Relaxed structures from a DFT study of these cases:
- the reaction Hf(acac)2* + F* + Hacac(g) → Hf(acac)3* + HF(g) at a top Hf atom (originally bonded to 6 F) on amorphous HfF4
- the reaction Hf(acac)3* + F* → Hf vacancy + HfF(acac)3(g) at a top Hf atom (originally bonded to 6 F) on amorphous HfF4
- the reaction Hf* + 4 F* → Hf vacancy + HfF4(g) at a top Hf atom (originally bonded to 6 F) on amorphous HfF4
- the reaction Hf* + 4 F* + 3 Hacac(g) → Hf vacancy + HfF(acac)3(g) + 3 HF(g) at a top Hf atom (originally bonded to 6 F) on amorphous HfF4
- the reaction Hf(acac)2* + F* + Sn(acac)2(g) → Hf(acac)3* + SnF(acac)(g) at a top Hf atom (originally bonded to 6 F) on amorphous HfF4
- the reaction Hf* + 4 F* + 3 Sn(acac)2(g) → Hf vacancy + HfF(acac)3(g) + 3 SnF(acac)(g) at a top Hf atom (originally bonded to 6 F) on amorphous HfF4
- a top Hf atom (originally bonded to 6 F) carrying 2 acac (the surface has 2 F fewer) on amorphous HfF4
- a top Hf atom (originally bonded to 6 F) carrying 3 acac (the surface has 3 F fewer) on amorphous HfF4

They can include metastable forms and reference structures, such as a clean host or a free molecule. Learned potentials proposed many of the starting structures, and made any amorphous part.

A slab (C15F81H21Hf21O6), relaxed in r2SCAN+rVV10 with the first 41 atoms held:
144
Lattice="11.8 0 0 0 11.8 0 0 0 30" pbc="T T F"
F 5.717 9.584 6
F 1.492 7.548 6.907
F 9.397 2.659 7.144
F 1.214 11.111 7.293
F 5.964 4.958 7.647
F 2.848 3.16 7.697
F 9.274 11.02 7.718
F 5.382 11.571 7.737
F 3.58 6.214 7.822
F 3.494 8.928 7.803
Hf 5.394 9.531 7.841
F 5.854 7.575 8.051
F 11.416 1.073 8.326
F 5.754 2.096 8.572
F 0.294 3.442 8.555
F 7.288 9.639 8.612
F 8.407 6.707 8.658
Hf 2.073 7.484 8.687
Hf 10.201 2.698 8.822
F 10.072 4.825 8.817
F 11.653 7.276 8.796
F 3.118 0.094 8.944
F 1.584 5.478 9.087
Hf 5.205 5.897 9.073
Hf 1.021 11.507 9.11
F 1.482 9.423 9.271
Hf 2.189 3.504 9.42
Hf 8.826 10.73 9.517
Hf 5.036 0.693 9.615
F 9.318 0.978 9.594
F 9.474 8.8 9.646
Hf 9.971 6.732 9.745
F 4.931 10.3 9.732
F 11.016 10.793 9.744
F 8.427 3.249 9.844
F 3.878 7.447 9.807
F 1.375 1.622 9.867
F 7.02 11.754 9.894
F 3.743 4.77 10.005
F 3.712 2.307 10.123
F 6.196 4.356 10.172
F 6.177 6.867 10.616
F 10.861 2.74 10.848
F 1.556 7.153 10.753
F 10.924 5.334 10.974
F 6.016 1.914 11.125
F 1.858 11.272 11.076
F 1.297 3.857 11.326
F 8.65 6.552 11.264
F 4.235 0.201 11.546
F 10.997 7.714 11.474
F 7.533 8.947 11.501
Hf 7.299 3.409 11.585
F 9.073 11.093 11.561
F 2.754 8.924 11.882
F 8.374 1.644 12.034
F 9.104 4.08 12.185
F 0.385 9.722 12.255
F 11.227 0.047 12.544
Hf 11.255 4.011 12.498
F 6.784 5.18 12.463
Hf 7.136 7.321 12.485
Hf 0.963 7.799 12.519
Hf 3.064 10.77 12.61
F 4.979 9.964 12.683
F 0.55 5.875 12.896
F 3.406 2.091 13.118
F 5.205 7.134 13.15
Hf 9.413 0.443 13.264
F 10.532 2.249 13.309
F 6.704 2.839 13.473
F 1.608 0.043 13.644
F 3.974 4.965 13.605
F 7.605 11.223 13.687
F 1.102 3.538 13.822
F 8.403 6.816 13.818
F 2.466 7.118 13.793
F 9.892 10.203 13.864
F 6.942 8.824 14.018
F 10.535 4.73 14.106
F 2.022 9.56 14.06
F 11.683 8.354 14.199
Hf 0.081 10.505 14.228
F 3.957 11.283 14.406
Hf 2.999 3.345 14.492
Hf 5.872 10.464 14.553
F 5.976 0.736 14.848
F 8.513 1.554 14.832
F 10.78 0.322 14.92
Hf 4.11 6.733 14.936
F 4.575 8.774 14.926
F 7.496 4.419 15.207
F 4.875 2.984 15.276
H 0.334 5.576 15.481
Hf 6.86 2.487 15.641
F 5.906 6.233 15.609
F 3.09 5.042 15.762
F 2.346 2.323 15.961
H 8.732 10.134 16.057
F 0.4 10.295 16.093
F 6.162 10.285 16.402
C 0.219 5.814 16.541
O 9.68 5.52 16.59
F 3.392 7.349 16.596
H 10.569 1.618 16.703
C 10.642 6.35 16.721
H 0.987 6.523 16.842
O 8.084 7.576 16.757
Hf 7.635 5.563 16.942
C 9.159 8.261 16.93
C 10.429 7.701 16.986
C 9.002 9.74 17.04
F 6.832 1.266 17.123
O 8.444 3.316 17.083
H 0.331 4.873 17.085
H 11.281 8.356 17.093
H 9.127 0.804 17.277
O 6.081 3.952 17.274
H 4.18 2.056 17.402
H 9.932 10.21 17.354
C 9.908 1.506 17.565
H 8.18 9.988 17.711
C 9.321 2.832 17.881
O 6.161 6.547 18.145
C 5.123 3.831 18.155
C 4.515 2.484 18.346
H 10.483 1.109 18.398
H 5.268 1.805 18.749
C 5.164 6.208 18.839
C 4.673 4.892 18.917
O 8.31 5.375 18.894
H 3.982 7.943 18.854
H 3.666 2.538 19.022
C 9.77 3.523 19.015
C 9.25 4.724 19.475
H 10.539 3.048 19.606
H 3.845 4.703 19.583
C 4.482 7.307 19.588
H 5.229 7.919 20.095
H 3.748 6.935 20.299
H 10.22 6.307 20.482
C 9.763 5.347 20.733
H 10.493 4.72 21.241
H 8.926 5.559 21.4

A slab (C15F81H21Hf21O6), relaxed in r2SCAN+rVV10 with the first 41 atoms held:
144
Lattice="11.8 0 0 0 11.8 0 0 0 30" pbc="T T F"
F 5.717 9.584 6
F 1.492 7.548 6.907
F 9.397 2.659 7.144
F 1.214 11.111 7.293
F 5.964 4.958 7.647
F 2.848 3.16 7.697
F 9.274 11.02 7.718
F 5.382 11.571 7.737
F 3.58 6.214 7.822
F 3.494 8.928 7.803
Hf 5.394 9.531 7.841
F 5.854 7.575 8.051
F 11.416 1.073 8.326
F 5.754 2.096 8.572
F 0.294 3.442 8.555
F 7.288 9.639 8.612
F 8.407 6.707 8.658
Hf 2.073 7.484 8.687
Hf 10.201 2.698 8.822
F 10.072 4.825 8.817
F 11.653 7.276 8.796
F 3.118 0.094 8.944
F 1.584 5.478 9.087
Hf 5.205 5.897 9.073
Hf 1.021 11.507 9.11
F 1.482 9.423 9.271
Hf 2.189 3.504 9.42
Hf 8.826 10.73 9.517
Hf 5.036 0.693 9.615
F 9.318 0.978 9.594
F 9.474 8.8 9.646
Hf 9.971 6.732 9.745
F 4.931 10.3 9.732
F 11.016 10.793 9.744
F 8.427 3.249 9.844
F 3.878 7.447 9.807
F 1.375 1.622 9.867
F 7.02 11.754 9.894
F 3.743 4.77 10.005
F 3.712 2.307 10.123
F 6.196 4.356 10.172
F 6.249 6.854 10.53
F 1.627 7.308 10.825
F 10.833 2.707 10.89
F 10.906 5.271 10.969
F 6.012 1.929 11.081
F 1.837 11.171 11.144
F 8.6 6.476 11.198
F 1.227 3.859 11.335
F 7.501 8.934 11.436
F 4.347 0.197 11.535
F 10.986 7.622 11.463
F 9.169 11.139 11.544
Hf 7.285 3.408 11.554
F 8.379 1.689 11.978
F 9.074 4.128 12.257
Hf 11.134 3.956 12.521
F 6.744 5.174 12.46
Hf 7.111 7.341 12.496
F 0.127 9.548 12.52
F 4.895 7.086 12.604
Hf 0.88 7.653 12.616
F 2.489 9.053 12.682
Hf 3.102 11.015 12.742
F 2.562 1.309 12.938
F 4.803 9.952 12.921
F 11.247 11.784 12.946
F 3.804 4.251 13.015
F 0.233 5.802 13.058
Hf 9.235 0.422 13.326
F 10.402 2.195 13.337
F 7.287 11.48 13.327
F 6.546 2.822 13.358
F 2.509 6.657 13.434
F 8.7 7.166 13.537
F 0.877 3.309 13.746
F 9.563 10.096 13.825
F 6.77 8.908 13.855
F 1.605 11.005 14.145
Hf 4.387 5.947 14.211
Hf 2.777 2.847 14.274
F 10.433 4.541 14.373
F 6.28 6.621 14.437
F 4.105 11.628 14.396
F 0.199 8.261 14.496
Hf 11.489 10.323 14.453
F 8.277 1.517 14.717
F 4.601 2.256 14.666
Hf 5.991 10.552 14.736
F 8.102 3.996 14.92
F 5.473 4.467 15.133
F 10.348 0.099 15.153
F 2.901 4.61 15.243
Hf 6.588 2.706 15.509
F 6.163 0.666 15.593
F 3.887 7.036 15.662
F 2.144 1.872 15.756
F 4.871 9.593 15.929
F 7.517 10.369 15.886
H 9.506 9.301 16.054
Hf 9.52 4.582 16.344
O 9.445 6.622 16.262
F 0.283 10.242 16.256
O 10.671 2.834 16.616
O 11.536 5.313 16.703
O 8.143 2.683 17.049
O 7.457 5.096 17.005
H 2.035 6.414 17.019
C 8.87 7.534 16.963
C 9.61 8.821 17.03
H 0.709 0.655 17.135
F 5.507 2.76 17.095
H 10.661 8.617 17.226
C 11.625 2.563 17.431
H 7.907 0.095 17.461
C 0.647 4.861 17.466
C 6.953 6.144 17.513
H 5.054 5.182 17.641
C 7.654 7.354 17.601
H 10.856 0.597 17.731
C 0.001 1.131 17.814
H 9.2 9.509 17.766
C 0.686 3.539 17.928
C 1.697 5.841 17.882
H 5.004 6.952 17.914
C 5.57 6.036 18.074
H 7.19 8.198 18.09
H 6.488 0.843 18.166
C 8.218 2.067 18.184
C 7.569 0.732 18.282
O 9.613 4.665 18.438
H 2.548 5.359 18.36
H 1.498 3.232 18.573
H 1.248 6.551 18.582
H 0.406 1.044 18.822
H 7.78 0.254 19.236
H 5.65 5.864 19.153
C 8.866 2.593 19.298
C 9.45 3.862 19.405
H 8.848 1.986 20.192
C 9.929 4.352 20.735
H 11.013 4.473 20.689
H 9.506 5.34 20.922
H 9.673 3.679 21.549

A slab (C15F81H21Hf21O6), relaxed in r2SCAN+rVV10 with the first 41 atoms held:
144
Lattice="11.8 0 0 0 11.8 0 0 0 30" pbc="T T F"
F 5.717 9.584 6
F 1.492 7.548 6.907
F 9.397 2.659 7.144
F 1.214 11.111 7.293
F 5.964 4.958 7.647
F 2.848 3.16 7.697
F 9.274 11.02 7.718
F 5.382 11.571 7.737
F 3.58 6.214 7.822
F 3.494 8.928 7.803
Hf 5.394 9.531 7.841
F 5.854 7.575 8.051
F 11.416 1.073 8.326
F 5.754 2.096 8.572
F 0.294 3.442 8.555
F 7.288 9.639 8.612
F 8.407 6.707 8.658
Hf 2.073 7.484 8.687
Hf 10.201 2.698 8.822
F 10.072 4.825 8.817
F 11.653 7.276 8.796
F 3.118 0.094 8.944
F 1.584 5.478 9.087
Hf 5.205 5.897 9.073
Hf 1.021 11.507 9.11
F 1.482 9.423 9.271
Hf 2.189 3.504 9.42
Hf 8.826 10.73 9.517
Hf 5.036 0.693 9.615
F 9.318 0.978 9.594
F 9.474 8.8 9.646
Hf 9.971 6.732 9.745
F 4.931 10.3 9.732
F 11.016 10.793 9.744
F 8.427 3.249 9.844
F 3.878 7.447 9.807
F 1.375 1.622 9.867
F 7.02 11.754 9.894
F 3.743 4.77 10.005
F 3.712 2.307 10.123
F 6.196 4.356 10.172
F 6.29 6.807 10.561
F 1.582 7.311 10.824
F 10.854 2.687 10.884
F 6.013 1.891 11.049
F 10.894 5.241 10.997
F 1.759 11.335 11.159
F 1.258 3.834 11.343
F 8.663 6.472 11.316
F 10.96 7.623 11.404
F 4.233 0.29 11.517
Hf 7.296 3.367 11.504
F 8.988 11.07 11.567
F 7.556 8.776 11.681
F 8.279 1.608 12.062
F 9.082 4.013 12.202
F 2.623 9.215 12.291
F 0.211 9.608 12.31
F 6.783 5.077 12.436
Hf 11.201 3.92 12.532
Hf 7.126 7.137 12.599
Hf 0.849 7.722 12.637
F 5.075 7.152 12.666
Hf 3.017 11.095 12.735
F 4.915 10.17 12.771
F 11.075 11.681 12.774
F 0.37 5.78 13.021
F 2.64 1.459 13.09
F 3.98 4.541 13.119
Hf 9.206 0.341 13.345
F 6.39 2.785 13.252
F 2.606 6.885 13.329
F 10.409 2.163 13.353
F 7.255 11.22 13.632
F 1.002 3.316 13.79
F 9.462 10.083 13.874
F 8.525 6.467 13.952
F 11.002 8.122 13.982
F 1.412 11.271 13.998
F 6.915 8.654 14.093
F 10.308 4.646 14.205
Hf 3.011 3.121 14.292
Hf 11.481 10.153 14.302
F 1.367 8.795 14.377
F 4.583 1.776 14.465
Hf 4.21 6.357 14.477
F 6.171 6.226 14.55
F 4.426 8.466 14.717
Hf 5.749 10.201 14.688
F 3.851 11.075 14.675
F 8.198 1.454 14.804
F 7.787 3.901 14.949
F 10.381 0.089 15.04
F 2.632 5.005 15.048
Hf 6.415 2.41 15.268
F 4.92 3.935 15.301
F 6.112 0.321 15.603
Hf 9.092 5.394 15.899
F 2.544 2.495 16.022
O 11.077 6.006 16.178
F 0.019 10.139 16.177
H 0.052 1.865 16.25
O 8.836 7.441 16.325
F 4.168 6.542 16.376
H 8.747 10.095 16.437
O 9.874 3.532 16.501
H 1.732 7.496 16.496
F 5.976 9.682 16.503
O 7.157 5.212 16.852
C 11.565 6.892 16.964
H 1.617 5.832 17.079
C 9.528 8.228 17.06
H 10.636 1.043 17.19
C 11.364 1.856 17.225
O 6.256 2.641 17.216
C 1.232 6.839 17.214
C 10.659 3.15 17.436
H 6.381 7.613 17.447
C 8.924 9.558 17.373
C 10.811 7.928 17.512
C 6.413 5.523 17.811
H 7.947 9.432 17.84
H 0.299 1.658 18.002
H 9.579 10.16 17.998
O 9.272 5.537 18.074
H 11.331 8.67 18.098
H 3.861 1.948 18.163
C 5.549 3.21 18.165
H 1.478 7.219 18.206
C 6.383 6.931 18.296
C 5.612 4.544 18.47
C 10.824 3.861 18.626
C 4.626 2.279 18.873
C 10.043 4.979 18.915
H 5.523 7.127 18.933
H 7.307 7.104 18.856
H 5.172 1.39 19.195
H 4.965 4.893 19.262
H 11.477 3.46 19.387
H 4.142 2.751 19.725
H 10.347 6.638 20.198
C 10.053 5.589 20.284
H 9.04 5.572 20.691
H 10.725 5.072 20.966

A slab (C15F81H21Hf21O6), relaxed in r2SCAN+rVV10 with the first 41 atoms held:
144
Lattice="11.8 0 0 0 11.8 0 0 0 30" pbc="T T F"
F 5.717 9.584 6
F 1.492 7.548 6.907
F 9.397 2.659 7.144
F 1.214 11.111 7.293
F 5.964 4.958 7.647
F 2.848 3.16 7.697
F 9.274 11.02 7.718
F 5.382 11.571 7.737
F 3.58 6.214 7.822
F 3.494 8.928 7.803
Hf 5.394 9.531 7.841
F 5.854 7.575 8.051
F 11.416 1.073 8.326
F 5.754 2.096 8.572
F 0.294 3.442 8.555
F 7.288 9.639 8.612
F 8.407 6.707 8.658
Hf 2.073 7.484 8.687
Hf 10.201 2.698 8.822
F 10.072 4.825 8.817
F 11.653 7.276 8.796
F 3.118 0.094 8.944
F 1.584 5.478 9.087
Hf 5.205 5.897 9.073
Hf 1.021 11.507 9.11
F 1.482 9.423 9.271
Hf 2.189 3.504 9.42
Hf 8.826 10.73 9.517
Hf 5.036 0.693 9.615
F 9.318 0.978 9.594
F 9.474 8.8 9.646
Hf 9.971 6.732 9.745
F 4.931 10.3 9.732
F 11.016 10.793 9.744
F 8.427 3.249 9.844
F 3.878 7.447 9.807
F 1.375 1.622 9.867
F 7.02 11.754 9.894
F 3.743 4.77 10.005
F 3.712 2.307 10.123
F 6.196 4.356 10.172
F 6.276 6.828 10.564
F 1.567 7.329 10.843
F 10.857 2.796 10.879
F 10.928 5.319 10.97
F 1.719 11.214 11.089
F 6.008 1.899 11.173
F 1.285 3.876 11.317
F 8.657 6.542 11.31
F 10.961 7.699 11.408
F 4.168 0.211 11.452
Hf 7.341 3.365 11.528
F 9.031 11.052 11.558
F 7.474 8.84 11.71
F 11.32 0.468 12.019
F 8.424 1.628 12.016
F 9.129 4.054 12.204
F 2.383 9.191 12.33
F 6.843 5.091 12.414
Hf 11.29 4.028 12.507
Hf 7.071 7.179 12.588
Hf 0.801 7.803 12.64
F 5.006 7.064 12.673
F 11.677 9.614 12.713
Hf 2.884 11.118 12.723
F 4.665 10.067 12.848
F 2.388 1.408 12.875
F 0.479 5.823 12.921
Hf 9.749 0.462 13.079
F 4.199 4.332 13.231
F 2.552 6.785 13.397
F 10.53 2.397 13.492
F 6.754 2.845 13.492
F 1.119 3.397 13.744
F 4.562 1.284 13.772
F 9.589 10.39 13.85
F 8.55 6.786 13.896
F 1.237 11.201 13.857
F 6.589 11.365 14.01
F 10.386 5.035 14.064
F 6.646 8.667 14.104
Hf 3.083 2.807 14.221
F 10.861 7.83 14.194
Hf 4.181 6.158 14.439
F 6.154 6.111 14.519
F 1.298 8.655 14.494
F 8.384 1.146 14.563
F 3.428 10.793 14.737
F 10.965 0.233 14.772
F 4.138 8.238 14.773
Hf 6.361 1.447 14.942
Hf 5.285 9.946 14.88
Hf 11.533 9.996 14.864
F 2.836 4.638 15.144
F 4.936 2.933 15.394
F 2.502 1.851 15.726
Hf 9.902 6.358 15.726
F 5.334 11.794 15.961
O 8.408 4.994 16.202
O 8.501 7.79 16.249
F 4.313 6.226 16.345
O 10.136 9.777 16.289
F 0.843 10.468 16.349
O 11.076 4.702 16.387
O 11.695 7.297 16.421
H 2.288 8.035 16.427
H 0.223 2.062 16.628
F 7.067 1.75 16.667
F 5.541 9.356 16.662
H 9.59 0.564 16.964
C 10.787 3.707 17.128
C 8.381 4.183 17.202
C 9.433 10.27 17.24
H 6.239 4.206 17.271
C 7.977 8.303 17.292
C 0.109 2.778 17.449
H 6.361 6.91 17.351
C 1.967 7.867 17.448
H 1.046 3.328 17.526
C 0.597 7.279 17.498
C 9.5 3.474 17.63
C 9.811 11.623 17.738
C 8.368 9.562 17.772
C 7.089 4.082 17.941
O 9.744 6.399 17.92
H 10.888 11.653 17.909
H 2.678 7.218 17.959
C 6.946 7.525 18.032
H 1.96 8.835 17.956
H 11.719 2.213 18.36
H 9.363 2.693 18.363
H 7.005 3.156 18.499
H 9.264 0.088 18.641
H 7.066 4.917 18.647
H 6.293 8.173 18.61
H 7.811 9.996 18.59
C 0.116 6.791 18.71
H 7.494 6.868 18.711
C 10.579 6.442 18.873
H 0.769 6.814 19.571
H 9.513 5.173 20.2
C 10.027 6.136 20.234
H 9.285 6.893 20.497
H 10.799 6.116 21

A slab (C15F81H21Hf21O6), relaxed in r2SCAN+rVV10 with the first 41 atoms held:
144
Lattice="11.8 0 0 0 11.8 0 0 0 30" pbc="T T F"
F 5.717 9.584 6
F 1.492 7.548 6.907
F 9.397 2.659 7.144
F 1.214 11.111 7.293
F 5.964 4.958 7.647
F 2.848 3.16 7.697
F 9.274 11.02 7.718
F 5.382 11.571 7.737
F 3.58 6.214 7.822
F 3.494 8.928 7.803
Hf 5.394 9.531 7.841
F 5.854 7.575 8.051
F 11.416 1.073 8.326
F 5.754 2.096 8.572
F 0.294 3.442 8.555
F 7.288 9.639 8.612
F 8.407 6.707 8.658
Hf 2.073 7.484 8.687
Hf 10.201 2.698 8.822
F 10.072 4.825 8.817
F 11.653 7.276 8.796
F 3.118 0.094 8.944
F 1.584 5.478 9.087
Hf 5.205 5.897 9.073
Hf 1.021 11.507 9.11
F 1.482 9.423 9.271
Hf 2.189 3.504 9.42
Hf 8.826 10.73 9.517
Hf 5.036 0.693 9.615
F 9.318 0.978 9.594
F 9.474 8.8 9.646
Hf 9.971 6.732 9.745
F 4.931 10.3 9.732
F 11.016 10.793 9.744
F 8.427 3.249 9.844
F 3.878 7.447 9.807
F 1.375 1.622 9.867
F 7.02 11.754 9.894
F 3.743 4.77 10.005
F 3.712 2.307 10.123
F 6.196 4.356 10.172
F 6.122 6.825 10.724
F 1.475 7.387 10.718
F 10.81 2.692 10.875
F 6.033 1.92 10.971
F 10.885 5.299 10.961
F 2.037 11.148 11.087
F 1.166 3.827 11.31
F 8.631 6.557 11.314
Hf 7.282 3.364 11.516
F 9.12 11.093 11.538
F 4.546 0.125 11.566
F 11.006 7.638 11.594
F 7.498 8.838 11.688
F 8.292 1.631 11.996
F 9.065 4.097 12.156
F 2.794 6.152 12.391
F 2.798 8.808 12.39
F 0.511 9.659 12.439
Hf 11.142 3.958 12.486
F 6.781 5.07 12.482
Hf 7.083 7.195 12.602
Hf 3.297 10.79 12.647
F 11.259 0.095 12.737
Hf 1.033 7.634 12.656
F 5.038 9.758 12.906
F 2.663 1.003 13.033
F 0.342 5.74 13.03
F 6.223 2.669 13.172
F 3.314 3.674 13.246
Hf 9.279 0.395 13.303
F 10.301 2.249 13.332
F 5.173 6.77 13.292
F 7.424 11.259 13.479
F 0.735 3.203 13.799
F 9.848 10.141 13.78
F 8.353 6.511 13.995
F 10.271 4.72 14.204
Hf 3.635 5.601 14.166
F 6.828 8.572 14.158
F 2.085 10.387 14.23
F 4.364 11.563 14.239
F 0.034 8.44 14.338
F 2.093 7.049 14.406
Hf 11.792 10.593 14.354
F 8.155 1.572 14.641
Hf 2.352 2.312 14.629
F 0.98 0.724 14.759
F 7.842 4.009 14.788
F 5.272 4.419 14.765
Hf 6.041 10.393 14.807
F 10.321 0.217 15.053
F 4.337 2.17 15.108
Hf 6.406 2.636 15.189
F 2.475 4.356 15.332
F 6.175 0.604 15.618
F 4.117 6.5 15.786
F 4.699 9.488 15.809
Hf 9.166 5.391 15.903
O 9.47 7.423 16.236
F 7.366 10.228 16.167
F 0.181 10.307 16.218
O 11.228 5.433 16.433
O 7.139 5.723 16.436
F 2.132 2.126 16.519
O 9.49 3.429 16.634
H 9.444 9.976 16.79
H 11.278 1.443 16.997
O 6.249 3.158 17.081
H 2.206 6.212 17.126
C 10.221 8.016 17.101
C 0.078 6.217 17.205
H 7.074 8.098 17.185
H 9.64 0.898 17.264
C 6.403 6.092 17.387
H 5.326 7.898 17.372
H 1.491 4.669 17.618
C 11.398 7.468 17.594
C 9.746 9.331 17.61
C 10.428 1.53 17.678
C 9.973 2.947 17.718
C 1.405 5.749 17.709
C 6.304 7.539 17.708
C 5.555 3.817 17.979
H 3.862 2.56 18.122
O 9.051 5.615 18.054
C 5.633 5.173 18.155
H 0.208 8.073 18.25
H 8.843 9.157 18.204
H 10.501 9.822 18.217
H 10.72 1.169 18.661
H 1.538 6.061 18.747
C 4.634 2.967 18.784
H 6.366 7.7 18.786
C 10.06 3.673 18.907
H 4.999 5.6 18.92
C 9.526 4.955 19.03
H 5.182 2.117 19.196
H 4.156 3.528 19.584
H 10.453 3.183 19.785
H 10.029 6.569 20.302
C 9.46 5.638 20.361
H 8.423 5.909 20.572
H 9.847 5.02 21.168

A slab (C15F81H21Hf21O6), relaxed in r2SCAN+rVV10 with the first 41 atoms held:
144
Lattice="11.8 0 0 0 11.8 0 0 0 30" pbc="T T F"
F 5.717 9.584 6
F 1.492 7.548 6.907
F 9.397 2.659 7.144
F 1.214 11.111 7.293
F 5.964 4.958 7.647
F 2.848 3.16 7.697
F 9.274 11.02 7.718
F 5.382 11.571 7.737
F 3.58 6.214 7.822
F 3.494 8.928 7.803
Hf 5.394 9.531 7.841
F 5.854 7.575 8.051
F 11.416 1.073 8.326
F 5.754 2.096 8.572
F 0.294 3.442 8.555
F 7.288 9.639 8.612
F 8.407 6.707 8.658
Hf 2.073 7.484 8.687
Hf 10.201 2.698 8.822
F 10.072 4.825 8.817
F 11.653 7.276 8.796
F 3.118 0.094 8.944
F 1.584 5.478 9.087
Hf 5.205 5.897 9.073
Hf 1.021 11.507 9.11
F 1.482 9.423 9.271
Hf 2.189 3.504 9.42
Hf 8.826 10.73 9.517
Hf 5.036 0.693 9.615
F 9.318 0.978 9.594
F 9.474 8.8 9.646
Hf 9.971 6.732 9.745
F 4.931 10.3 9.732
F 11.016 10.793 9.744
F 8.427 3.249 9.844
F 3.878 7.447 9.807
F 1.375 1.622 9.867
F 7.02 11.754 9.894
F 3.743 4.77 10.005
F 3.712 2.307 10.123
F 6.196 4.356 10.172
F 6.152 6.849 10.681
F 1.452 7.39 10.707
F 10.824 2.693 10.867
F 6.005 1.923 11.024
F 10.89 5.303 10.956
F 1.998 11.141 11.066
F 1.167 3.826 11.318
F 8.648 6.599 11.334
Hf 7.285 3.357 11.539
F 9.136 11.078 11.531
F 4.511 0.105 11.555
F 10.989 7.648 11.59
F 7.454 8.881 11.626
F 8.342 1.636 11.936
F 9.082 4.105 12.16
F 2.783 8.807 12.348
F 2.763 6.148 12.351
Hf 11.16 3.948 12.472
F 6.841 5.119 12.468
Hf 7.065 7.241 12.546
F 0.496 9.666 12.45
Hf 1.013 7.645 12.647
Hf 3.243 10.786 12.633
F 11.258 0.093 12.749
F 5.004 9.77 12.903
F 2.605 0.999 12.959
F 0.307 5.754 13.037
F 3.283 3.694 13.172
F 5.149 6.814 13.154
Hf 9.268 0.407 13.302
F 10.333 2.258 13.319
F 6.385 2.712 13.272
F 7.387 11.285 13.375
F 0.744 3.233 13.826
F 9.825 10.162 13.808
F 8.386 6.607 14.018
Hf 3.663 5.616 14.1
F 6.794 8.576 14.109
F 10.262 4.692 14.228
F 2.061 10.334 14.24
F 4.276 11.554 14.233
F -0.001 8.433 14.337
F 2.098 7.075 14.363
Hf 11.772 10.611 14.38
F 8.175 1.568 14.564
Hf 2.395 2.307 14.566
F 5.317 4.508 14.629
Hf 6.03 10.451 14.732
F 1.017 0.693 14.753
F 4.372 2.179 14.918
F 7.888 4.082 14.905
F 10.333 0.257 15.065
F 2.566 4.358 15.312
Hf 6.429 2.698 15.364
F 6.129 0.605 15.558
F 4.192 6.6 15.658
Hf 9.175 5.585 15.764
F 4.798 9.586 15.898
F 7.503 10.279 15.954
O 11.258 5.942 16.147
F 0.066 10.266 16.246
F 2.173 2.133 16.457
O 9.196 7.487 16.565
O 7.249 5.647 16.698
H 2.094 7.123 16.7
O 7.719 2.32 16.931
O 5.464 3.379 16.997
H 1.804 5.419 17.013
C 0.054 6.657 17.023
H 7.054 8.163 17.017
H 9.354 10.129 17.094
O 9.555 4.219 17.184
C 1.5 6.422 17.291
C 9.966 8.135 17.38
C 6.393 6.177 17.472
H 5.354 8.017 17.505
H 0.393 3.729 17.587
C 6.366 7.654 17.681
C 11.226 7.689 17.721
H 7.495 11.581 17.673
C 8.315 1.724 17.865
C 5.007 4.132 17.931
C 9.468 9.427 17.919
C 10.147 3.37 17.957
H 3.104 3.209 18.097
C 5.423 5.428 18.169
C 9.556 2.182 18.346
H 1.722 6.615 18.342
C 11.511 3.725 18.442
H 0.02 8.286 18.397
H 8.48 9.305 18.362
C 7.66 0.522 18.458
H 10.166 9.838 18.644
H 6.622 7.877 18.722
H 6.674 0.815 18.829
C 3.917 3.524 18.754
H 11.512 4.731 18.867
H 4.841 5.984 18.893
H 10.081 1.567 19.062
H 4.296 2.618 19.234
H 0.077 3.008 19.174
H 8.243 0.089 19.267
H 3.549 4.209 19.516
